Relaxed crystal structures

NaGaSn (P63mc), relaxed in r2SCAN+rVV10:
{"group": "P6_3mc", "cell": {"a": 4.609, "c": 7.431}, "sites": [["Na", "2a", 0, 0, 0.195], ["Ga", "2b", "1/3", "2/3", 0.0171], ["Sn", "2b", "1/3", "2/3", 0.4072]]}

NaGaSn7 (P-43m), relaxed in r2SCAN+rVV10:
{"group": "P-43m", "cell": {"a": 6.533}, "sites": [["Na", "1b", 0.5, 0.5, 0.5], ["Ga", "1a", 0, 0, 0], ["Sn", "3c", 0, 0.5, 0.5], ["Sn", "4e", 0.2333, 0.2333, 0.2333]]}

NaGaSn (F-43m), relaxed in r2SCAN+rVV10:
{"group": "F-43m", "cell": {"a": 6.665}, "sites": [["Na", "4b", 0.5, 0.5, 0.5], ["Ga", "4a", 0, 0, 0], ["Sn", "4c", 0.25, 0.25, 0.25]]}

NaGaSn (F-43m), relaxed in r2SCAN+rVV10:
{"group": "F-43m", "cell": {"a": 6.576}, "sites": [["Na", "4b", 0.5, 0.5, 0.5], ["Sn", "4a", 0, 0, 0], ["Ga", "4c", 0.25, 0.25, 0.25]]}

KGaSn7 (P-43m), relaxed in r2SCAN+rVV10:
{"group": "P-43m", "cell": {"a": 6.643}, "sites": [["K", "1b", 0.5, 0.5, 0.5], ["Ga", "1a", 0, 0, 0], ["Sn", "3c", 0, 0.5, 0.5], ["Sn", "4e", 0.23, 0.23, 0.23]]}

AgGaSn7 (P-43m), relaxed in r2SCAN+rVV10:
{"group": "P-43m", "cell": {"a": 6.497}, "sites": [["Ag", "1b", 0.5, 0.5, 0.5], ["Ga", "1a", 0, 0, 0], ["Sn", "3c", 0, 0.5, 0.5], ["Sn", "4e", 0.2361, 0.2361, 0.2361]]}

LiGaSn7 (P-43m), relaxed in r2SCAN+rVV10:
{"group": "P-43m", "cell": {"a": 6.472}, "sites": [["Li", "1b", 0.5, 0.5, 0.5], ["Ga", "1a", 0, 0, 0], ["Sn", "3c", 0, 0.5, 0.5], ["Sn", "4e", 0.2355, 0.2355, 0.2355]]}

TlGaSn7 (P-43m), relaxed in r2SCAN+rVV10:
{"group": "P-43m", "cell": {"a": 6.646}, "sites": [["Tl", "1b", 0.5, 0.5, 0.5], ["Ga", "1a", 0, 0, 0], ["Sn", "3c", 0, 0.5, 0.5], ["Sn", "4e", 0.2312, 0.2312, 0.2312]]}

NaGaSn7 (P3m1), relaxed in r2SCAN+rVV10:
{"group": "P3m1", "cell": {"a": 4.61, "c": 15.075}, "sites": [["Na", "1c", "2/3", "1/3", 0.995], ["Ga", "1a", 0, 0, 0.909], ["Sn", "1a", 0, 0, 0.104], ["Sn", "1b", "1/3", "2/3", 0.1751], ["Sn", "1b", "1/3", "2/3", 0.3624], ["Sn", "1c", "2/3", "1/3", 0.4249], ["Sn", "1c", "2/3", "1/3", 0.6136], ["Sn", "1b", "1/3", "2/3", 0.6767], ["Sn", "1b", "1/3", "2/3", 0.8641]]}

NaGaSn7 (P31), relaxed in r2SCAN+rVV10:
{"group": "P3_1", "cell": {"a": 12.916, "c": 6.09}, "sites": [["Na", "3a", 0.4525, 0.9098, 0.25], ["Ga", "3a", 0.2621, 0.8806, 0.5822], ["Sn", "3a", 0.6121, 0.2309, 0.2447], ["Sn", "3a", 0.6202, 0.875, 0.9122], ["Sn", "3a", 0.3809, 0.774, 0.7408], ["Sn", "3a", 0.7332, 0.1151, 0.0756], ["Sn", "3a", 0.3769, 0.105, 0.4235], ["Sn", "3a", 0.1136, 0.2352, 0.226], ["Sn", "3a", 0.8829, 0.7669, 0.7493]]}

NaGaSn7 (R3m), relaxed in r2SCAN+rVV10:
{"group": "R3m", "cell": {"a": 9.261, "c": 11.309}, "sites": [["Na", "3a", 0, 0, 0.745], ["Ga", "3a", 0, 0, -0.0056], ["Sn", "3a", 0, 0, 0.2264], ["Sn", "9b", 0.1717, 0.8283, 0.5837], ["Sn", "9b", 0.8262, 0.1738, 0.661]]}
